Relaxed surfaces of Tl3InZr2O10 (P21/m)

Miller indices refer to the conventional cell with roughly a = 7.4 Å, b = 3.8 Å, c = 15.7 Å, beta = 90.2°. A slab's termination, or an adsorbate's site, needn't be the most stable one. Unless it was free, the lattice is the bulk crystal's, which may come from another functional.

A (101) slab (4 In, 40 O, 12 Tl and 8 Zr atoms), relaxed in r2SCAN:
64
Lattice="3.694 0 0 0 17.2823 0 0 0 28.1791" pbc="T T F"
O 2.423 4.764 6.903
O 0.479 7.21 7.249
Zr 0.576 5.301 7.462
O 1.32 9.864 7.741
O 3.089 12.084 7.743
In 3.125 8.843 7.855
Zr 1.216 11.911 8.469
O 0.754 16.428 8.849
O 2.683 2.285 9.214
O 0.73 5.152 9.466
O 1.318 13.725 9.492
Tl 2.74 15.344 9.486
Tl 0.832 1.096 9.85
O 2.844 8.235 9.887
O 0.973 11.082 10.303
Tl 2.686 3.874 10.657
Tl 0.864 6.969 10.79
O 2.655 17.26 10.973
Tl 2.794 10.004 11.236
O 0.856 2.749 11.496
O 2.658 5.848 11.637
O 2.961 14.487 11.7
Tl 1.051 13.196 11.865
O 0.913 8.778 12.158
O 2.781 11.797 12.453
Zr 2.855 16.465 12.802
O 1.019 15.896 13.223
In 0.927 2.369 13.565
O 2.727 3.691 13.604
O 0.852 6.305 13.651
O 2.845 1.013 13.778
Zr 2.703 5.627 13.884
Zr 0.856 8.538 14.258
O 0.998 13.152 14.364
O 2.699 7.861 14.491
O 0.88 10.474 14.538
In 2.774 11.796 14.577
O 2.866 15.551 14.919
Zr 1.008 14.982 15.34
O 0.934 2.368 15.689
O 2.76 5.387 15.985
Tl 2.898 0.969 16.277
O 1.114 16.961 16.442
O 0.811 8.317 16.505
O 2.703 11.416 16.646
Tl 0.947 4.161 16.906
O 0.808 14.188 17.169
Tl 2.711 7.196 17.352
Tl 0.839 10.291 17.486
O 2.82 3.083 17.839
O 0.997 5.93 18.255
Tl 2.679 13.069 18.292
O 3.165 0.44 18.65
O 2.577 9.013 18.676
Tl 0.893 16.104 18.656
O 0.836 11.88 18.928
O 2.601 15.019 19.293
Zr 3.063 2.254 19.673
In 1.278 5.322 20.287
O 1.242 2.081 20.399
O 3.167 4.301 20.401
Zr 2.423 8.864 20.68
O 2.326 6.955 20.893
O 0.576 9.401 21.24

A (011) slab (6 In, 60 O, 18 Tl and 12 Zr atoms), relaxed in r2SCAN:
96
Lattice="7.5212 0 0 0.3318 16.1442 0 0 0 25.2715" pbc="T T F"
O 2.719 8.164 7.278
O 1.498 15.93 7.377
O 6.487 6.727 7.605
O 5.149 14.649 7.714
Tl 4.573 7.518 7.892
Zr 0.84 7.878 7.916
Tl 7.062 15.515 7.93
Zr 3.406 15.926 8.045
O 4.427 1.296 8.085
O 7.117 9.503 8.054
O 1.199 6.022 8.651
O 0.992 3.386 8.9
O 3.344 11.637 8.969
Tl 6.736 4.965 9.065
O 4.388 5.728 9.31
In 4.993 13.077 9.342
O 7.173 13.68 9.332
O 3.177 14.328 9.295
In 2.565 4.687 9.514
Tl 1.567 12.77 9.459
O 1.061 8.408 9.809
O 4.965 8.64 9.838
O 6.478 0.407 9.908
O 2.781 0.592 9.856
Zr 6.87 9.848 10.012
Zr 4.664 1.766 10.053
Tl 0.734 1.912 10.346
O 6.094 3.243 10.3
Tl 3.22 10.025 10.406
O 5.634 11.386 10.536
O 3.315 3.14 10.736
O 1.003 10.988 10.651
O 6.777 6.041 11.126
O 4.896 13.989 11.323
O 2.128 5.575 11.417
Tl 4.644 6.921 11.371
Zr 3.226 15.319 11.413
Zr 0.987 7.21 11.482
O 1.809 13.803 11.526
Tl 7.154 14.902 11.472
O 1.068 0.347 11.789
O 4.468 0.694 11.797
O 2.858 8.334 11.775
O 6.987 8.793 11.791
O 0.799 3.086 12.365
Tl 6.473 4.171 12.471
O 3.334 11.065 12.465
In 5.14 12.213 12.572
In 2.713 3.932 12.7
O 4.519 5.079 12.807
Tl 1.38 11.974 12.801
O 7.054 13.058 12.907
O 0.866 7.352 13.48
O 4.995 7.81 13.496
O 3.385 15.45 13.475
O 6.785 15.798 13.482
O 6.044 2.341 13.745
Tl 0.699 1.242 13.8
Zr 6.866 8.934 13.79
Zr 4.627 0.825 13.858
O 2.958 2.155 13.949
Tl 3.209 9.224 13.901
O 5.725 10.569 13.855
O 1.076 10.103 14.145
O 4.539 13.004 14.535
O 6.85 5.156 14.62
O 2.219 4.758 14.735
Tl 4.634 6.119 14.865
Tl 7.119 14.232 14.926
O 1.759 12.901 14.971
Zr 3.189 14.379 15.218
Zr 0.983 6.296 15.259
O 2.888 7.504 15.433
O 5.072 15.552 15.416
O 1.375 15.737 15.363
O 6.792 7.736 15.462
Tl 6.286 3.374 15.813
In 5.288 11.458 15.757
O 0.68 2.465 15.939
In 2.86 3.067 15.93
O 4.676 1.816 15.976
O 3.465 10.416 15.962
Tl 1.117 11.179 16.206
O 4.509 4.507 16.302
O 6.861 12.758 16.371
O 6.654 10.122 16.62
Zr 4.447 0.218 17.227
O 0.736 6.641 17.217
O 3.426 14.848 17.186
Tl 0.791 0.629 17.341
Zr 7.013 8.266 17.355
Tl 3.28 8.627 17.379
O 2.704 1.496 17.558
O 1.366 9.418 17.666
O 6.355 0.214 17.894
O 5.134 7.981 17.994

A (013) slab (8 In, 80 O, 24 Tl and 16 Zr atoms), relaxed in r2SCAN with the first 60 atoms held:
128
Lattice="7.5212 0 0 0.3318 19.2301 0 0 0 26.2024" pbc="T T F"
O 6.422 1.431 10.72
O 2.195 7.859 10.733
O 5.029 11.182 10.816
O 1.772 17.626 10.84
O 4.758 17.71 10.9
O 0.785 5.073 11.029
O 6.746 8.209 10.98
O 3.382 14.624 10.983
Zr 4.655 2.545 11.506
In 2.695 5.792 11.536
Zr 6.858 12.202 11.536
Tl 1.41 15.393 11.525
Tl 7.119 18.588 11.518
Tl 4.645 9.033 11.561
Zr 0.995 9.157 11.648
Tl 3.208 12.326 11.622
In 5.158 15.567 11.648
Tl 0.734 2.771 11.665
Tl 6.443 5.966 11.658
Zr 3.198 18.813 11.677
O 4.471 6.735 12.2
O 1.107 13.15 12.204
O 7.068 16.286 12.155
O 3.095 3.649 12.284
O 6.081 3.733 12.343
O 2.824 10.176 12.367
O 1.1 0.698 12.463
O 5.658 13.5 12.451
O 4.464 0.934 12.63
O 7.026 10.598 12.665
O 0.827 8.632 13.538
O 3.389 18.296 13.573
O 6.753 18.532 13.739
O 2.195 5.73 13.752
O 5.029 9.054 13.835
O 1.772 15.497 13.859
O 4.758 15.582 13.918
O 0.785 2.945 14.047
O 6.746 6.08 13.999
O 3.382 12.495 14.002
Zr 4.655 0.417 14.525
Tl 1.41 13.264 14.544
Tl 7.119 16.459 14.537
In 2.695 3.664 14.554
Tl 4.645 6.905 14.58
Zr 6.858 10.074 14.554
Tl 3.208 10.197 14.641
Tl 0.734 0.642 14.684
Tl 6.443 3.837 14.677
Zr 0.995 7.028 14.667
In 5.158 13.438 14.667
Zr 3.198 16.685 14.696
O 4.471 4.606 15.219
O 1.107 11.021 15.222
O 7.068 14.157 15.174
O 3.095 1.52 15.303
O 6.081 1.604 15.362
O 2.824 8.048 15.386
O 5.658 11.372 15.47
O 1.431 17.799 15.482
O 3.343 3.282 7.27
O 0.56 12.886 7.277
O 6.411 3.476 7.794
O 4.998 13.425 7.758
O 1.371 0.53 7.948
O 1.969 9.695 7.934
O 0.676 6.945 8.029
O 3.426 16.704 8.019
O 6.562 10.272 8.073
O 4.52 0.44 8.164
Zr 4.585 4.475 8.271
Zr 6.911 14.155 8.29
Tl 6.852 1.425 8.511
Zr 2.96 1.725 8.496
Zr 0.896 11.259 8.456
Tl 4.67 11.18 8.588
Tl 3.315 14.493 8.626
Tl 1.559 17.565 8.578
Tl 0.554 4.852 8.721
In 2.551 7.83 8.664
Tl 6.448 8.026 8.722
In 5.144 17.639 8.824
O 3.112 5.785 9.028
O 1.164 15.234 8.978
O 7.13 18.304 9.085
O 4.444 8.755 9.174
O 2.829 12.226 9.207
O 5.971 5.799 9.31
O 1.202 2.887 9.409
O 5.749 15.594 9.379
O 4.316 3.191 9.657
O 7.058 12.829 9.654
O 3.064 1.173 10.505
O 0.764 10.75 10.455
O 7.089 8.48 15.747
O 4.789 18.057 15.698
O 0.795 6.402 16.549
O 3.537 16.039 16.546
O 2.104 3.636 16.823
O 6.651 16.343 16.794
O 1.882 13.431 16.893
O 5.024 7.004 16.995
O 3.409 10.475 17.029
O 0.723 0.926 17.118
O 6.689 3.996 17.225
O 4.741 13.445 17.174
In 2.709 1.591 17.379
Tl 1.405 11.204 17.48
In 5.302 11.4 17.539
Tl 7.299 14.378 17.481
Tl 6.294 1.665 17.625
Tl 4.538 4.737 17.576
Tl 3.183 8.05 17.614
Zr 6.957 7.971 17.746
Zr 4.893 17.505 17.707
Tl 1.001 17.806 17.691
Zr 0.942 5.075 17.912
Zr 3.268 14.755 17.932
O 3.333 18.79 18.038
O 1.291 8.958 18.129
O 4.427 2.526 18.184
O 7.177 12.285 18.173
O 5.884 9.535 18.268
O 6.482 18.7 18.255
O 2.855 5.805 18.444
O 1.442 15.754 18.409
O 7.293 6.344 18.926
O 4.51 15.948 18.932

A (001) slab (2 In, 20 O, 6 Tl and 4 Zr atoms), relaxed in r2SCAN:
32
Lattice="3.694 0 0 0 7.5212 0 0 0 30.7873" pbc="T T F"
O 2.77 4.624 7.881
O 0.923 7.086 8.103
Zr 2.77 6.515 8.612
Tl 2.77 3.039 9.095
O 2.77 1.063 9.795
O 0.923 3.324 10.483
O 2.77 5.799 10.469
Tl 0.923 1.224 11.325
In 0.923 5.13 11.594
O 2.77 1.751 12.576
O 0.923 6.979 12.615
O 2.77 4.695 12.951
Tl 2.77 6.788 14.064
Zr 2.77 2.967 14.155
O 0.923 3.116 14.831
O 2.77 1.123 15.394
O 0.923 6.399 15.393
O 2.77 4.406 15.956
Zr 0.923 4.554 16.632
Tl 0.923 0.734 16.723
O 0.923 2.827 17.836
O 2.77 0.542 18.172
O 0.923 5.77 18.211
In 2.77 2.392 19.193
Tl 2.77 6.297 19.462
O 0.923 1.723 20.319
O 2.77 4.197 20.305
O 0.923 6.458 20.993
Tl 0.923 4.482 21.692
Zr 0.923 1.006 22.175
O 2.77 0.435 22.684
O 0.923 2.897 22.906

A (100) slab (4 In, 40 O, 12 Tl and 8 Zr atoms), relaxed in r2SCAN:
64
Lattice="3.694 0 0 0 15.7194 0 0 0 28.6944" pbc="T T F"
O 2.77 8.9 6.965
O 2.77 13.007 7.455
Zr 0.923 9.049 7.714
Tl 0.923 14.316 7.758
O 2.77 5.656 7.934
O 2.77 15.673 7.963
Tl 0.923 4.32 8.155
O 2.77 2.949 8.385
O 0.923 10.754 8.622
In 2.77 11.93 9.239
O 0.923 7.956 9.393
Zr 2.77 1.277 9.563
O 0.923 13.209 9.829
O 0.923 0.707 9.951
Tl 2.77 6.457 9.998
O 0.923 5.098 10.248
O 2.77 10.706 11.011
O 2.77 15.217 11.127
Tl 0.923 9.248 11.307
O 2.77 2.484 11.414
Zr 0.923 14.599 11.394
O 2.77 7.862 11.667
In 0.923 3.755 11.873
O 2.77 4.991 12.468
O 0.923 13.028 12.687
Tl 2.77 11.742 13.025
O 0.923 0.066 13.235
O 0.923 10.234 13.343
Tl 2.77 1.385 13.604
Zr 2.77 6.616 13.571
O 0.923 7.318 13.652
O 0.923 2.839 13.773
O 2.77 12.88 14.922
O 2.77 8.401 15.042
Zr 0.923 9.104 15.123
Tl 0.923 14.334 15.091
O 2.77 5.485 15.352
O 2.77 15.653 15.459
Tl 0.923 3.977 15.669
O 2.77 2.692 16.007
O 0.923 10.728 16.227
In 2.77 11.965 16.822
O 0.923 7.857 17.027
Zr 2.77 1.12 17.3
O 0.923 13.236 17.281
Tl 2.77 6.471 17.387
O 0.923 0.503 17.568
O 0.923 5.013 17.683
O 2.77 10.621 18.447
Tl 0.923 9.262 18.697
O 2.77 15.012 18.744
O 2.77 2.51 18.865
Zr 0.923 14.443 19.131
O 2.77 7.763 19.301
In 0.923 3.79 19.456
O 2.77 4.966 20.072
O 0.923 12.771 20.309
Tl 2.77 11.399 20.539
O 0.923 0.047 20.732
O 0.923 10.063 20.76
Tl 2.77 1.403 20.936
Zr 2.77 6.671 20.981
O 0.923 2.712 21.24
O 0.923 6.819 21.729

A (216) slab (12 In, 120 O, 36 Tl and 24 Zr atoms), relaxed in r2SCAN with the first 64 atoms held:
192
Lattice="10.5428 0 0 5.2253 22.1292 0 0 0 25.413" pbc="T T F"
O 6.225 16.376 11.243
O 5.907 13.177 11.277
O 8.825 12.93 11.423
O 1.345 5.1 11.542
O 6.334 5.5 11.549
O 8.68 9.524 11.491
O 3.97 1.538 11.642
Zr 5.073 7.341 11.629
In 4.969 11.132 11.598
Tl 10.244 14.844 11.637
O 9.014 20.169 11.569
O 1.028 2.063 11.738
Tl 10.23 7.616 11.744
Tl 10.232 11.289 11.742
O 8.944 16.736 11.715
Zr 5.162 18.364 11.743
Tl 5.301 3.515 11.797
O 3.961 9.069 11.803
Zr 5.052 14.896 11.798
O 11.812 16.525 11.827
Tl 10.524 21.972 11.8
In 0.019 0 11.943
Zr 10.458 3.791 11.912
O 11.561 9.594 11.9
Tl 10.513 18.417 11.905
O 9.197 5.631 11.993
O 3.643 6.032 11.999
O 11.743 13.091 11.972
O 6.851 1.608 12.051
O 11.932 20.331 12.119
O 3.988 16.885 12.298
O 14.85 20.084 12.265
O 3.318 11.322 13.148
O 3.637 14.521 13.115
O 6.236 11.075 13.294
O 9.299 3.245 13.414
O 3.746 3.645 13.42
O 6.091 7.669 13.362
O 6.425 18.314 13.441
Zr 2.485 5.486 13.501
In 2.381 9.277 13.47
Tl 7.655 12.989 13.508
O 6.607 21.811 13.513
O 8.982 0.208 13.61
Tl 7.642 5.761 13.616
Tl 7.644 9.433 13.613
O 6.356 14.881 13.586
Zr 13.117 16.509 13.615
Tl 2.712 1.66 13.669
O 11.915 7.213 13.675
Zr 13.006 13.041 13.67
O 9.224 14.67 13.698
Tl 7.936 20.117 13.671
Zr 7.869 1.935 13.784
O 8.973 7.739 13.771
O 9.154 11.236 13.844
Tl 7.924 16.561 13.776
In 13.199 20.274 13.815
O 6.609 3.776 13.864
O 1.055 4.176 13.871
O 9.488 21.881 13.922
O 9.343 18.475 13.99
O 12.261 18.229 14.136
O 11.943 15.029 14.17
O 10.178 12.956 7.202
O 10.444 20.333 7.206
O 10.313 16.688 7.276
O 5.216 1.941 7.429
O 10.154 9.097 7.737
O 5.463 5.742 7.769
O 6.934 8.732 7.778
O 3.212 12.985 7.84
O 8.978 1.555 7.898
Zr 10.223 11.109 7.918
O 13.947 16.51 7.869
Zr 5.22 0.059 8.003
In 9.956 14.809 7.966
Zr 10.427 18.495 8
O 14.098 20.177 8.029
O 9.053 5.132 8.056
O 3.995 9.327 8.13
Tl 4.598 14.78 8.065
Tl 4.822 18.487 8.122
O 6.405 20.463 8.122
Tl 10.344 3.445 8.242
Tl 10.385 7.016 8.219
O 6.035 13.166 8.159
In 5.086 3.796 8.253
Zr 5.327 7.682 8.281
Tl 4.686 11.372 8.26
O 6.228 16.912 8.301
Tl 15.554 22.07 8.251
O 1.307 5.382 8.387
O 1.217 1.898 8.478
O 8.551 11.209 8.9
O 8.75 18.482 9.025
O 8.831 22.1 9.063
O 8.265 14.964 9.274
Zr 7.788 9.291 9.511
O 11.351 11.233 9.501
O 11.303 14.826 9.595
O 11.554 18.528 9.639
O 11.645 21.976 9.584
O 3.493 3.794 9.708
O 3.927 7.04 9.691
Zr 7.737 20.351 9.684
Tl 7.831 1.689 9.85
O 6.491 3.424 9.778
O 8.866 7.41 9.791
In 7.405 12.839 9.778
Tl 12.687 13.082 9.794
Zr 7.565 16.868 9.815
Tl 12.903 16.59 9.852
Tl 7.926 5.333 10.001
Zr 2.533 5.64 9.99
Tl 2.422 9.378 10.031
O 6.306 10.777 9.986
In 2.475 1.654 10.121
O 11.826 7.542 10.064
O 6.255 7.991 10.117
O 14.33 18.33 10.134
Tl 13.195 20.258 10.126
O 3.451 11.327 10.183
O 3.72 14.775 10.214
O 9.192 0.024 10.343
O 9.319 3.378 10.314
O 6.655 18.794 10.452
O 6.751 21.795 10.577
O 11.417 9.611 14.836
O 11.514 12.612 14.961
O 3.624 5.899 15.099
O 3.751 9.252 15.07
O 14.449 16.63 15.199
O 14.717 20.079 15.23
O 6.688 1.285 15.296
O 1.117 1.735 15.349
In 10.468 7.623 15.292
Tl 4.973 11.147 15.287
O 3.838 13.076 15.279
Zr 10.41 3.636 15.423
Tl 5.016 3.943 15.412
O 11.862 20.628 15.427
Tl 5.203 22.027 15.382
O 4.077 1.867 15.622
O 6.451 5.852 15.635
Tl 5.111 7.587 15.563
Zr 10.603 14.537 15.598
Tl 5.265 14.815 15.561
Tl 5.481 18.324 15.619
In 10.763 18.567 15.635
O 9.016 2.237 15.722
O 9.45 5.483 15.705
Zr 10.431 11.054 15.729
O 6.523 9.429 15.829
O 6.614 12.877 15.774
O 6.865 16.58 15.818
O 6.817 20.172 15.912
Zr 10.38 22.115 15.902
O 9.903 16.441 16.139
O 9.337 9.305 16.35
O 9.418 12.923 16.388
O 9.618 20.197 16.513
O 11.726 7.378 16.935
O 1.093 3.894 17.026
Zr 7.616 1.594 17.132
O 11.94 14.494 17.112
Tl 2.558 2.26 17.194
In 7.857 5.481 17.16
Tl 2.598 5.831 17.171
Tl 2.614 9.335 17.162
Tl 13.482 20.034 17.153
O 11.763 10.942 17.291
Tl 13.346 12.918 17.291
Tl 13.57 16.625 17.348
O 12.133 18.239 17.254
O 14.173 22.078 17.283
O 3.889 4.145 17.356
Zr 7.723 9.217 17.41
O 4.07 11.229 17.384
Zr 7.741 12.911 17.413
In 8.212 16.597 17.447
O 3.965 7.721 17.515
O 4.221 14.895 17.544
Zr 7.945 20.297 17.495
O 6.009 0.544 17.635
O 7.48 3.535 17.644
O 4.413 18.42 17.573
O 2.788 0.179 17.676
O 7.727 7.335 17.984
O 7.855 14.718 18.137
O 7.725 11.073 18.207
O 7.99 18.45 18.211

A (013) slab (12 In, 120 O, 36 Tl and 24 Zr atoms), relaxed in r2SCAN with the first 64 atoms held:
192
Lattice="7.5212 0 0 0.3318 19.2301 0 0 0 32.2402" pbc="T T F"
O 0.827 8.632 13.538
O 3.389 18.296 13.573
O 6.753 18.532 13.739
O 2.195 5.73 13.752
O 5.029 9.054 13.835
O 1.772 15.497 13.859
O 4.758 15.582 13.918
O 0.785 2.945 14.047
O 6.746 6.08 13.999
O 3.382 12.495 14.002
Zr 4.655 0.417 14.525
Tl 1.41 13.264 14.544
Tl 7.119 16.459 14.537
In 2.695 3.664 14.554
Tl 4.645 6.905 14.58
Zr 6.858 10.074 14.554
Tl 3.208 10.197 14.641
Tl 0.734 0.642 14.684
Tl 6.443 3.837 14.677
Zr 0.995 7.028 14.667
In 5.158 13.438 14.667
Zr 3.198 16.685 14.696
O 4.471 4.606 15.219
O 1.107 11.021 15.222
O 7.068 14.157 15.174
O 3.095 1.52 15.303
O 6.081 1.604 15.362
O 2.824 8.048 15.386
O 5.658 11.372 15.47
O 1.431 17.799 15.482
O 4.796 18.035 15.649
O 7.026 8.47 15.683
O 0.827 6.503 16.557
O 3.389 16.168 16.592
O 2.195 3.601 16.77
O 6.753 16.403 16.758
O 5.029 6.925 16.854
O 1.772 13.369 16.878
O 4.758 13.453 16.937
O 6.746 3.952 17.018
O 3.382 10.367 17.021
O 0.785 0.816 17.066
Zr 4.986 17.518 17.544
In 2.695 1.535 17.573
Tl 4.645 4.776 17.599
Zr 6.858 7.945 17.573
Tl 1.41 11.135 17.563
Tl 7.119 14.33 17.556
Tl 6.443 1.708 17.696
Zr 0.995 4.899 17.686
Tl 3.208 8.068 17.66
In 5.158 11.309 17.686
Zr 3.198 14.556 17.715
Tl 1.065 17.744 17.703
O 4.471 2.477 18.238
O 1.107 8.892 18.241
O 7.068 12.028 18.193
O 3.427 18.621 18.322
O 2.824 5.919 18.405
O 6.413 18.705 18.381
O 5.658 9.243 18.489
O 1.431 15.671 18.501
O 7.026 6.341 18.702
O 4.796 15.907 18.668
O 3.409 3.132 7.138
O 0.513 12.86 7.218
O 6.378 3.467 7.707
O 5.007 13.493 7.749
O 1.363 0.477 7.937
O 1.907 9.66 7.899
O 3.439 6.108 8.015
Zr 4.556 4.477 8.065
O 0.574 6.9 8.14
O 6.488 10.256 8.093
O 3.509 16.746 8.107
O 4.608 0.456 8.23
Zr 6.925 14.164 8.255
Zr 2.948 1.72 8.434
Zr 0.848 11.235 8.393
Tl 6.832 1.401 8.494
In 2.516 7.827 8.616
Tl 4.658 11.185 8.607
Tl 3.327 14.509 8.609
Tl 0.415 4.801 8.72
Tl 1.609 17.557 8.66
Tl 6.321 7.926 8.813
O 1.202 15.253 8.868
In 5.193 17.641 8.976
O 2.819 12.177 9.121
O 1.163 2.851 9.277
O 4.393 8.771 9.322
O 7.18 18.303 9.262
O 5.905 5.682 9.433
O 5.829 15.588 9.447
O 4.055 3.414 9.638
O 7.105 12.829 9.613
O 3.096 1.198 10.45
O 0.74 10.71 10.397
O 6.41 1.522 10.708
O 2.091 7.63 10.766
O 5 11.266 10.89
O 1.89 17.551 10.928
O 3.408 14.566 10.967
O 0.815 4.952 11.075
O 6.722 8.132 11.075
O 4.829 17.671 11.088
Zr 4.618 2.564 11.385
Zr 6.872 12.173 11.485
Tl 1.455 15.363 11.538
Tl 0.748 2.744 11.609
Tl 4.633 8.994 11.587
Zr 0.983 9.146 11.606
Tl 3.144 12.273 11.563
In 5.243 15.485 11.641
Tl 7.172 18.583 11.557
In 2.655 5.702 11.72
Tl 6.381 5.866 11.663
Zr 3.243 18.886 11.685
O 4.418 6.705 12.245
O 1.156 13.115 12.155
O 7.137 16.258 12.176
O 3.091 3.61 12.35
O 6.019 3.722 12.348
O 2.798 10.116 12.317
O 1.089 0.697 12.416
O 5.775 13.503 12.484
O 4.414 1.012 12.637
O 7.09 10.601 12.655
O 0.763 4.372 19.585
O 3.439 13.96 19.603
O 2.078 1.47 19.756
O 6.764 14.276 19.824
O 5.055 4.857 19.924
O 1.834 11.251 19.892
O 4.762 11.362 19.89
O 3.436 8.268 19.995
O 6.697 1.857 20.085
O 1.048 17.945 20.064
In 5.198 9.271 20.52
Zr 6.87 5.826 20.634
Tl 1.472 9.106 20.577
Tl 7.105 12.228 20.631
Zr 4.942 15.317 20.555
In 2.942 18.718 20.599
Tl 4.709 2.7 20.677
Tl 3.22 5.978 20.653
Tl 1.013 15.619 20.684
Tl 6.73 18.84 20.703
Zr 0.981 2.799 20.755
Zr 3.235 12.408 20.855
O 1.131 6.841 21.165
O 7.038 10.021 21.165
O 3.356 16.531 21.152
O 4.445 0.406 21.273
O 2.854 3.706 21.35
O 6.295 16.652 21.312
O 5.762 7.342 21.474
O 1.443 13.451 21.532
O 7.113 4.263 21.844
O 4.757 13.774 21.79
O 0.748 2.144 22.627
O 3.799 11.559 22.603
O 1.948 9.291 22.807
O 2.356 18.615 22.793
O 3.46 6.202 22.918
O 6.69 12.122 22.963
O 1.005 15.899 22.978
O 5.034 2.796 23.12
In 2.992 16.562 23.264
Tl 1.532 7.046 23.427
O 6.983 18.949 23.372
Tl 7.439 10.172 23.52
Tl 4.526 0.463 23.631
Tl 3.195 3.788 23.633
In 5.337 7.146 23.624
Tl 6.576 16.646 23.581
Tl 1.021 13.572 23.747
Zr 7.005 3.737 23.847
Zr 4.905 13.253 23.806
Zr 0.928 0.808 23.985
O 3.245 14.516 24.01
O 1.365 4.716 24.148
O 7.279 8.073 24.1
O 4.675 17.456 24.133
O 4.414 8.864 24.225
Zr 3.297 10.496 24.175
O 5.946 5.313 24.341
O 6.49 14.495 24.303
O 2.846 1.48 24.491
O 1.475 11.506 24.533
O 7.34 2.112 25.022
O 4.444 11.841 25.103
